Relaxed surfaces of HgGaS2Cl (Pmn21)

Miller indices refer to the conventional cell with roughly a = 3.7 Å, b = 11.3 Å, c = 5.8 Å. A slab's termination, or an adsorbate's site, needn't be the most stable one. Unless it was free, the lattice is the bulk crystal's, which may come from another functional.

A (010) slab (2 Cl, 2 Ga, 2 Hg and 4 S atoms), relaxed in r2SCAN+rVV10:
10
Lattice="3.7373 0 0 0 5.7903 0 0 0 23.1027" pbc="T T F"
Cl 1.869 4.513 7.085
S 0 1.675 8.29
Ga 1.869 2.996 8.616
Hg 0 5.782 10.053
S 1.869 4.126 10.603
S 0 1.231 12.5
Hg 1.869 2.887 13.05
Ga 0 0.101 14.487
S 1.869 4.57 14.812
Cl 0 1.618 16.017

A (010) slab (4 Cl, 4 Ga, 4 Hg and 8 S atoms), relaxed in r2SCAN+rVV10 with the first 12 atoms held:
20
Lattice="3.7373 0 0 0 5.7903 0 0 0 34.4209" pbc="T T F"
S 1.869 4.126 10.593
S 0 1.231 12.51
Hg 1.869 2.895 13.031
Ga 0 0.098 14.499
S 1.869 4.563 14.807
Cl 0 1.619 16.033
Cl 1.869 4.514 18.388
S 0 1.668 19.614
Ga 1.869 2.993 19.922
Hg 0 0 21.39
S 1.869 4.126 21.911
S 0 1.231 23.828
Cl 1.869 4.506 7.071
S 0 1.67 8.289
Ga 1.869 2.996 8.605
Hg 0 0.002 10.068
Hg 1.869 2.898 24.353
Ga 0 0.1 25.816
S 1.869 4.565 26.132
Cl 0 1.611 27.35
